Relaxed crystal structures

TbIBr2 (C2/m), relaxed in rev-vdW-DF2:
{"group": "C2/m", "cell": {"a": 7.089, "b": 12.881, "c": 6.879, "beta": 106.59}, "sites": [["Tb", "4g", 0, 0.1685, 0], ["I", "4i", 0.237, 0, 0.2699], ["Br", "8j", 0.2572, 0.1801, 0.7568]]}

KTbS2 (R-3m), relaxed in rev-vdW-DF2:
{"group": "R-3m", "cell": {"a": 4.035, "c": 21.808}, "sites": [["K", "3a", 0, 0, 0], ["Tb", "3b", 0, 0, 0.5], ["S", "6c", 0, 0, 0.2352]]}

TbO(OH) (P21/m), relaxed in rev-vdW-DF2:
{"group": "P2_1/m", "cell": {"a": 4.321, "b": 3.656, "c": 6.006, "beta": 108.97}, "sites": [["Tb", "2e", 0.1668, 0.25, 0.3102], ["O", "2e", 0.7343, 0.25, 0.45], ["O", "2e", 0.7474, 0.25, 0.9386], ["H", "2e", 0.5157, 0.25, 0.9224]]}

NaTbO2 (I41/amd), relaxed in rev-vdW-DF2:
{"group": "I4_1/amd", "origin": 2, "cell": {"a": 4.628, "c": 10.315}, "sites": [["Na", "4a", 0, 0.75, 0.125], ["Tb", "4b", 0, 0.25, 0.375], ["O", "8e", 0, 0.25, 0.152]]}

TbAgTe2 (P-421m), relaxed in rev-vdW-DF2:
{"group": "P-42_1m", "cell": {"a": 7.038, "c": 4.703}, "sites": [["Ag", "2a", 0, 0, 0], ["Tb", "2c", 0, 0.5, 0.1788], ["Te", "4e", 0.2035, 0.7035, 0.6982]]}

TbAgTe2 (P-421m), relaxed in r2SCAN:
{"group": "P-42_1m", "cell": {"a": 7.172, "c": 4.66}, "sites": [["Ag", "2a", 0, 0, 0], ["Tb", "2c", 0, 0.5, 0.2014], ["Te", "4e", 0.2026, 0.7026, 0.7157]]}

TbCl2F (C2/c), relaxed in rev-vdW-DF2:
{"group": "C2/c", "cell": {"a": 8.884, "b": 5.774, "c": 6.827, "beta": 109.93}, "sites": [["Tb", "4e", 0, 0.2346, 0.25], ["Cl", "8f", 0.1904, 0.4765, 0.6043], ["F", "4a", 0, 0, 0]]}

TbH2Br (R-3m), relaxed in rev-vdW-DF2:
{"group": "R-3m", "cell": {"a": 3.758, "c": 30.83}, "sites": [["Tb", "6c", 0, 0, 0.1146], ["H", "6c", 0, 0, 0.1868], ["H", "6c", 0, 0, 0.4544], ["Br", "6c", 0, 0, 0.2818]]}

TbOBr (R-3m), relaxed in rev-vdW-DF2:
{"group": "R-3m", "cell": {"a": 3.729, "c": 31.592}, "sites": [["Tb", "6c", 0, 0, 0.118], ["O", "6c", 0, 0, 0.1916], ["Br", "6c", 0, 0, 0.2821]]}

LiTbS2 (R-3m), relaxed in rev-vdW-DF2:
{"group": "R-3m", "cell": {"a": 3.903, "c": 18.363}, "sites": [["Li", "3a", 0, 0, 0], ["Tb", "3b", 0, 0, 0.5], ["S", "6c", 0, 0, 0.2513]]}

TbAgSe2 (I41md), relaxed in rev-vdW-DF2:
{"group": "I4_1md", "cell": {"a": 5.666, "c": 12.254}, "sites": [["Ag", "4a", 0, 0, 0], ["Tb", "4a", 0, 0, 0.4642], ["Se", "4a", 0, 0, 0.2284], ["Se", "4a", 0, 0, 0.6974]]}

NaTbSe2 (R-3m), relaxed in rev-vdW-DF2:
{"group": "R-3m", "cell": {"a": 4.128, "c": 20.732}, "sites": [["Na", "3a", 0, 0, 0], ["Tb", "3b", 0, 0, 0.5], ["Se", "6c", 0, 0, 0.2444]]}

TlTbSe2 (R-3m), relaxed in rev-vdW-DF2:
{"group": "R-3m", "cell": {"a": 4.158, "c": 23.123}, "sites": [["Tl", "3a", 0, 0, 0], ["Tb", "3b", 0, 0, 0.5], ["Se", "6c", 0, 0, 0.2357]]}

TbCuTe2 (P3m1), relaxed in rev-vdW-DF2:
{"group": "P3m1", "cell": {"a": 4.342, "c": 6.867}, "sites": [["Tb", "1a", 0, 0, 0], ["Cu", "1b", "1/3", "2/3", 0.3692], ["Te", "1b", "1/3", "2/3", 0.751], ["Te", "1c", "2/3", "1/3", 0.2749]]}

CsTbS2 (P63/mmc), relaxed in rev-vdW-DF2:
{"group": "P6_3/mmc", "cell": {"a": 4.073, "c": 15.966}, "sites": [["Cs", "2c", "1/3", "2/3", 0.25], ["Tb", "2a", 0, 0, 0], ["S", "4f", "1/3", "2/3", 0.5925]]}

NaTbSe2 (I41/amd), relaxed in rev-vdW-DF2:
{"group": "I4_1/amd", "origin": 2, "cell": {"a": 5.791, "c": 11.931}, "sites": [["Na", "4a", 0, 0.75, 0.125], ["Tb", "4b", 0, 0.25, 0.375], ["Se", "8e", 0, 0.25, 0.1358]]}
